Relaxed crystal structures

Ti2GaH (I4/mcm), relaxed in r2SCAN+rVV10:
{"group": "I4/mcm", "cell": {"a": 6.283, "c": 5.111}, "sites": [["Ti", "8h", 0.1578, 0.6578, 0], ["Ga", "4a", 0, 0, 0.25], ["H", "4b", 0, 0.5, 0.25]]}

SrGa2H2 (P-3m1), relaxed in r2SCAN+rVV10:
{"group": "P-3m1", "cell": {"a": 4.36, "c": 4.677}, "sites": [["Sr", "1a", 0, 0, 0], ["Ga", "2d", "1/3", "2/3", 0.4637], ["H", "2d", "1/3", "2/3", 0.1057]]}

TiIrGa (P63/mmc), relaxed in r2SCAN+rVV10:
{"group": "P6_3/mmc", "cell": {"a": 4.356, "c": 5.328}, "sites": [["Ti", "2a", 0, 0, 0], ["Ir", "2c", "1/3", "2/3", 0.25], ["Ga", "2d", "1/3", "2/3", 0.75]]}

TiAuGa (P63/mmc), relaxed in r2SCAN+rVV10:
{"group": "P6_3/mmc", "cell": {"a": 4.371, "c": 5.878}, "sites": [["Ti", "2a", 0, 0, 0], ["Au", "2c", "1/3", "2/3", 0.25], ["Ga", "2d", "1/3", "2/3", 0.75]]}

CsGa2H7 (R-3), relaxed in r2SCAN+rVV10:
{"group": "R-3", "cell": {"a": 7.606, "c": 10.345}, "sites": [["Cs", "3a", 0, 0, 0], ["H", "3b", 0, 0, 0.5], ["Ga", "6c", 0, 0, 0.661], ["H", "18f", 0.1679, 0.2198, 0.7001]]}

TiGaAl2 (I4/mmm), relaxed in r2SCAN+rVV10:
{"group": "I4/mmm", "cell": {"a": 3.785, "c": 8.665}, "sites": [["Ti", "2a", 0, 0, 0], ["Ga", "2b", 0, 0, 0.5], ["Al", "4d", 0, 0.5, 0.25]]}

Pt2TiGa (P63/mmc), relaxed in r2SCAN+rVV10:
{"group": "P6_3/mmc", "cell": {"a": 4.197, "c": 8.308}, "sites": [["Ga", "2a", 0, 0, 0], ["Ti", "2c", "1/3", "2/3", 0.25], ["Pt", "4f", "1/3", "2/3", 0.5887]]}

NaGaH4 (P31c), relaxed in r2SCAN+rVV10:
{"group": "P31c", "cell": {"a": 4.626, "c": 8.48}, "sites": [["Ga", "2a", 0, 0, 0.05], ["H", "2a", 0, 0, 0.239], ["H", "6c", 0.3177, -0.0168, -0.0024], ["Na", "2b", "1/3", "2/3", 0.2936]]}

Ti2Ga (P63/mmc), relaxed in r2SCAN+rVV10:
{"group": "P6_3/mmc", "cell": {"a": 4.502, "c": 5.417}, "sites": [["Ti", "2a", 0, 0, 0], ["Ti", "2c", "1/3", "2/3", 0.25], ["Ga", "2d", "1/3", "2/3", 0.75]]}
